Relaxed structures: SrGa2S2Se2

One point defect at a time was put into SrGa2S2Se2: Ga vacancy; S-on-Se antisite. The perfect cell has 42 atoms. Its lattice was held, and the atoms relaxed.

SrGa2S2Se2 (Cccm), relaxed in HSE06:
{"group": "Cccm", "cell": {"a": 6.178, "b": 10.778, "c": 10.815}, "sites": [["Ga", "8l", 0.0061, 0.2643, 0], ["S", "8l", 0.2269, 0.09, 0], ["Se", "8k", 0.25, 0.25, 0.3313], ["Sr", "4a", 0, 0, 0.25]]}

SrGa2S2Se2 (Cccm), relaxed in r2SCAN+rVV10:
{"group": "Cccm", "cell": {"a": 6.145, "b": 10.638, "c": 10.713}, "sites": [["Ga", "8l", 0.0061, 0.2637, 0.5], ["S", "8l", 0.2292, 0.0873, 0.5], ["Se", "8k", 0.25, 0.25, 0.1704], ["Sr", "4a", 0, 0, 0.25]]}

A neutral Ga vacancy in SrGa2S2Se2 (Cccm), 42-atom cell, spin-polarized, relaxed in HSE06:
41
Lattice="0 -10.7775 0 -9.2673 5.3888 0 0 0 -10.8146" pbc="T T T"
Se -7.484 2.786 -9.6
Se -1.536 -8.089 -8.977
Se -4.709 -2.743 -8.977
Sr -6.105 0.028 -8.239
Sr -0.013 -10.74 -8.144
Sr -3.117 -5.434 -8.113
Se -7.717 -2.665 -7.227
Se -1.51 -2.704 -7.248
Se -4.647 2.691 -7.243
S -1.399 -9.811 -5.407
Ga -3.064 -8.256 -5.407
Ga -0.039 -7.921 -5.407
S -1.711 -6.371 -5.407
S -4.476 -4.393 -5.407
Ga -6.127 -2.809 -5.407
Ga -3.101 -2.529 -5.407
S -4.737 -0.95 -5.407
S -7.569 0.972 -5.407
Ga -9.219 2.532 -5.407
Ga -6.203 2.841 -5.407
S -7.855 4.413 -5.407
Se -7.717 -2.665 -3.588
Se -1.51 -2.704 -3.567
Se -4.647 2.691 -3.571
Sr -0.013 -10.74 -2.67
Sr -3.117 -5.434 -2.701
Sr -6.105 0.028 -2.576
Se -1.536 -8.089 -1.838
Se -4.709 -2.743 -1.838
Se -7.484 2.786 -1.214
Ga -3.147 -8.265 0
S -4.387 -6.389 0
S -7.932 -4.428 0
S -1.809 -4.447 0
Ga -6.283 -2.877 0
Ga -0.273 -2.832 0
Ga -9.264 -2.526 0
Ga -3.183 -2.538 0
S -7.597 -0.97 0
S -1.543 -0.954 0
S -4.611 0.842 0

A neutral Ga vacancy in SrGa2S2Se2 (Cccm), 42-atom cell, spin-polarized, relaxed in PBEsol:
41
Lattice="0 -10.6 0 -9.1903 5.3 0 0 0 -10.61" pbc="T T T"
Se -7.302 2.798 -9.387
Se -1.584 -7.977 -8.773
Se -4.665 -2.703 -8.767
Sr -6.066 0.017 -8.074
Sr -0.011 -10.575 -7.992
Sr -3.081 -5.329 -7.962
Se -1.506 -2.659 -7.157
Se -4.613 2.649 -7.154
Se -7.665 -2.623 -7.139
S -1.392 -9.694 -5.305
Ga -3.045 -8.124 -5.305
Ga -0.047 -7.79 -5.305
S -1.704 -6.226 -5.305
S -4.443 -4.357 -5.305
Ga -6.089 -2.77 -5.305
Ga -3.081 -2.478 -5.305
S -4.715 -0.893 -5.305
S -7.507 0.912 -5.305
Ga -9.154 2.48 -5.305
Ga -6.155 2.797 -5.305
S -7.803 4.376 -5.305
Se -1.506 -2.659 -3.452
Se -7.665 -2.623 -3.471
Se -4.613 2.649 -3.456
Sr -0.011 -10.575 -2.618
Sr -3.081 -5.329 -2.648
Sr -6.066 0.017 -2.536
Se -1.584 -7.977 -1.837
Se -4.665 -2.703 -1.843
Se -7.302 2.798 -1.223
Ga -3.241 -8.142 0
Ga -0.047 -7.78 0
S -4.331 -6.167 0
S -7.884 -4.378 0
S -1.744 -4.404 0
Ga -6.238 -2.819 0
Ga -0.186 -2.784 0
Ga -3.134 -2.491 0
S -7.567 -0.914 0
S -1.49 -0.905 0
S -4.542 0.65 0

A neutral Ga vacancy in SrGa2S2Se2 (Cccm), 42-atom cell, spin-polarized, relaxed in r2SCAN:
41
Lattice="0 -10.741 0 -9.2534 5.3705 0 0 0 -10.8138" pbc="T T T"
Se -7.448 2.788 -9.59
Se -1.55 -8.066 -8.979
Se -4.696 -2.731 -8.978
Sr -6.108 0.021 -8.229
Sr -0.012 -10.707 -8.144
Sr -3.111 -5.413 -8.119
Se -7.708 -2.66 -7.226
Se -1.506 -2.698 -7.25
Se -4.645 2.68 -7.244
S -1.409 -9.789 -5.407
Ga -3.062 -8.222 -5.407
Ga -0.042 -7.902 -5.407
S -1.702 -6.342 -5.407
S -4.477 -4.389 -5.407
Ga -6.119 -2.799 -5.407
Ga -3.096 -2.528 -5.407
S -4.724 -0.941 -5.407
S -7.569 0.955 -5.407
Ga -9.208 2.527 -5.407
Ga -6.197 2.822 -5.407
S -7.837 4.405 -5.407
Se -7.708 -2.66 -3.587
Se -1.506 -2.698 -3.564
Se -4.645 2.68 -3.57
Sr -0.012 -10.707 -2.669
Sr -3.111 -5.413 -2.694
Sr -6.108 0.021 -2.585
Se -1.55 -8.066 -1.835
Se -4.696 -2.731 -1.836
Se -7.448 2.788 -1.223
Ga -3.18 -8.209 0
Ga -0.01 -7.895 0
S -4.392 -6.319 0
S -7.913 -4.415 0
S -1.772 -4.437 0
Ga -6.274 -2.857 0
Ga -0.248 -2.814 0
Ga -3.165 -2.54 0
S -7.604 -0.959 0
S -1.537 -0.942 0
S -4.58 0.796 0

A neutral Ga vacancy in SrGa2S2Se2 (Cccm), 42-atom cell, spin-polarized, relaxed in r2SCAN+rVV10:
41
Lattice="0 -10.6377 0 -9.2181 5.3189 0 0 0 -10.7128" pbc="T T T"
Se -7.397 2.78 -9.488
Se -1.555 -7.994 -8.88
Se -4.674 -2.701 -8.879
Sr -0.004 -10.614 -8.071
Sr -6.097 0.024 -8.144
Sr -3.1 -5.359 -8.044
Se -1.499 -2.676 -7.2
Se -7.68 -2.636 -7.176
Se -4.627 2.654 -7.194
S -1.408 -9.717 -5.356
Ga -3.051 -8.147 -5.356
Ga -0.044 -7.829 -5.356
S -1.692 -6.264 -5.356
S -4.466 -4.365 -5.356
Ga -6.098 -2.772 -5.356
Ga -3.084 -2.505 -5.356
S -4.703 -0.914 -5.356
S -7.543 0.925 -5.356
Ga -9.174 2.499 -5.356
Ga -6.17 2.795 -5.356
S -7.804 4.378 -5.356
Se -1.499 -2.676 -3.512
Se -7.68 -2.636 -3.536
Se -4.627 2.654 -3.519
Sr -3.1 -5.359 -2.669
Sr -0.004 -10.614 -2.641
Sr -6.097 0.024 -2.568
Se -1.555 -7.994 -1.833
Se -4.674 -2.701 -1.834
Se -7.397 2.78 -1.224
Ga -3.184 -8.129 0
Ga -0.019 -7.818 0
S -4.401 -6.241 0
S -7.878 -4.382 0
S -1.749 -4.414 0
Ga -6.25 -2.82 0
Ga -0.231 -2.788 0
Ga -3.145 -2.518 0
S -7.588 -0.927 0
S -1.525 -0.918 0
S -4.566 0.762 0

A neutral S-on-Se antisite in SrGa2S2Se2 (Cccm), 42-atom cell, relaxed in HSE06:
42
Lattice="0 -10.7775 0 -9.2673 5.3888 0 0 0 -10.8146" pbc="T T T"
Ga -3.126 -8.246 -10.809
S -7.863 -4.418 -10.806
Ga -6.214 -2.848 -10.812
Ga -0.039 -2.841 -10.809
Ga -9.231 -2.54 -10.812
Ga -3.052 -2.531 -10.809
S -7.582 -0.971 -10.806
S -1.401 -0.963 -10.807
S -4.778 0.963 -10.807
Ga -6.139 2.841 -10.809
Se -1.539 -8.08 -8.986
Se -4.64 -2.698 -8.986
Se -7.723 2.694 -8.985
Sr -3.089 -5.389 -8.118
Sr -9.212 -5.344 -8.091
Sr -6.233 -0.045 -8.091
Se -1.545 -2.674 -7.24
Se -4.633 2.674 -7.24
S -7.723 -2.694 -7.126
S -1.377 -9.802 -5.425
Ga -3.037 -8.24 -5.427
Ga -0.009 -7.926 -5.43
S -1.668 -6.362 -5.432
S -4.51 -4.416 -5.432
Ga -6.17 -2.851 -5.43
Ga -3.142 -2.538 -5.427
S -4.801 -0.975 -5.425
S -7.592 0.971 -5.402
Ga -9.237 2.55 -5.413
Ga -6.209 2.839 -5.413
S -7.854 4.417 -5.402
Se -4.617 -8.091 -3.596
Se -7.723 -2.694 -3.583
Se -1.562 -2.686 -3.596
Sr -3.089 -5.389 -2.711
Sr -6.177 0.001 -2.703
Sr -0.001 -0.001 -2.703
Se -1.545 -8.086 -1.821
Se -4.633 -2.692 -1.821
Se -7.723 2.694 -1.82
S -4.488 -6.366 -0.001
S -1.69 -4.412 -0.001

A neutral S-on-Se antisite in SrGa2S2Se2 (Cccm), 42-atom cell, relaxed in PBEsol:
42
Lattice="0 -10.6 0 -9.1903 5.3 0 0 0 -10.61" pbc="T T T"
Ga -3.099 -8.116 -10.604
S -7.798 -4.386 -10.605
Ga -0.037 -2.797 -10.604
Ga -3.028 -2.484 -10.604
S -7.519 -0.914 -10.605
S -1.386 -0.905 -10.599
S -4.741 0.905 -10.599
Ga -6.09 2.797 -10.604
Se -1.525 -7.947 -8.77
Se -4.601 -2.653 -8.77
Se -7.659 2.65 -8.768
Sr -3.063 -5.3 -7.964
Sr -9.131 -5.255 -7.94
Sr -6.186 -0.045 -7.94
Se -1.531 -2.626 -7.15
Se -4.596 2.626 -7.15
S -7.659 -2.65 -7.038
S -1.363 -9.681 -5.321
Ga -3.014 -8.108 -5.324
Ga -0.008 -7.791 -5.329
S -1.658 -6.216 -5.328
S -4.469 -4.384 -5.328
Ga -6.119 -2.809 -5.329
Ga -3.113 -2.492 -5.324
S -4.764 -0.919 -5.321
S -7.529 0.915 -5.297
Ga -9.162 2.506 -5.31
Ga -6.155 2.794 -5.31
S -7.788 4.385 -5.297
Se -7.659 -2.65 -3.471
Se -1.549 -2.64 -3.481
Se -4.578 2.64 -3.481
Sr -3.063 -5.3 -2.661
Sr -6.126 0.001 -2.651
Sr -0.001 -0.001 -2.651
Se -1.534 -7.954 -1.834
Se -4.593 -2.646 -1.834
Se -7.659 2.65 -1.831
S -4.448 -6.221 -0.002
S -1.679 -4.379 -0.002
Ga -6.161 -2.804 0.001
Ga -9.157 -2.496 0.001

A neutral S-on-Se antisite in SrGa2S2Se2 (Cccm), 42-atom cell, relaxed in r2SCAN:
42
Lattice="0 -10.741 0 -9.2534 5.3705 0 0 0 -10.8138" pbc="T T T"
Ga -3.121 -8.212 -10.807
S -7.842 -4.412 -10.806
Ga -6.206 -2.832 -10.811
Ga -0.04 -2.825 -10.808
Ga -9.217 -2.539 -10.811
Ga -3.048 -2.529 -10.807
S -7.581 -0.958 -10.806
S -1.408 -0.95 -10.805
S -4.761 0.95 -10.805
Ga -6.129 2.825 -10.808
Se -1.534 -8.052 -8.983
Se -4.635 -2.689 -8.983
Se -7.711 2.685 -8.984
Sr -3.084 -5.371 -8.117
Sr -9.197 -5.327 -8.091
Sr -6.225 -0.044 -8.091
Se -1.543 -2.664 -7.24
Se -4.626 2.664 -7.24
S -7.711 -2.685 -7.131
S -1.384 -9.778 -5.424
Ga -3.032 -8.206 -5.426
Ga -0.009 -7.905 -5.431
S -1.657 -6.331 -5.431
S -4.512 -4.41 -5.431
Ga -6.16 -2.836 -5.431
Ga -3.137 -2.535 -5.426
S -4.785 -0.963 -5.424
S -7.59 0.959 -5.402
Ga -9.223 2.548 -5.413
Ga -6.2 2.822 -5.413
S -7.832 4.412 -5.402
Se -7.711 -2.685 -3.584
Se -1.559 -2.677 -3.594
Se -4.61 2.677 -3.594
Sr -3.084 -5.371 -2.711
Sr -6.168 0 -2.703
Sr -0.001 0 -2.703
Se -1.542 -8.058 -1.822
Se -4.627 -2.683 -1.822
Se -7.711 2.685 -1.821
S -4.49 -6.335 -0.001
S -1.679 -4.406 -0.001

A neutral S-on-Se antisite in SrGa2S2Se2 (Cccm), 42-atom cell, relaxed in r2SCAN+rVV10:
42
Lattice="0 -10.6377 0 -9.2181 5.3189 0 0 0 -10.7128" pbc="T T T"
Ga -3.108 -8.134 -10.705
S -7.806 -4.389 -10.707
Ga -6.181 -2.804 -10.711
Ga -0.039 -2.798 -10.707
Ga -9.182 -2.514 -10.711
Ga -3.037 -2.504 -10.705
S -7.557 -0.93 -10.707
S -1.407 -0.921 -10.702
S -4.738 0.921 -10.702
Ga -6.106 2.797 -10.707
Se -1.527 -7.974 -8.882
Se -4.618 -2.664 -8.882
Se -7.682 2.659 -8.883
Sr -9.16 -5.276 -8.017
Sr -3.073 -5.319 -8.04
Sr -6.204 -0.043 -8.017
Se -1.537 -2.637 -7.19
Se -4.609 2.637 -7.19
S -7.682 -2.659 -7.084
S -1.383 -9.703 -5.373
Ga -3.022 -8.128 -5.375
Ga -0.009 -7.828 -5.382
S -1.647 -6.25 -5.379
S -4.498 -4.388 -5.379
Ga -6.136 -2.809 -5.382
Ga -3.124 -2.51 -5.375
S -4.762 -0.935 -5.373
S -7.567 0.93 -5.35
Ga -9.188 2.525 -5.362
Ga -6.176 2.794 -5.362
S -7.796 4.389 -5.35
Se -7.682 -2.659 -3.535
Se -1.553 -2.65 -3.543
Se -4.593 2.65 -3.543
Sr -3.073 -5.319 -2.686
Sr -6.144 0 -2.678
Sr -0.001 0 -2.678
Se -1.537 -7.981 -1.822
Se -4.608 -2.657 -1.822
Se -7.682 2.659 -1.821
S -4.478 -6.255 -0.001
S -1.668 -4.383 -0.001
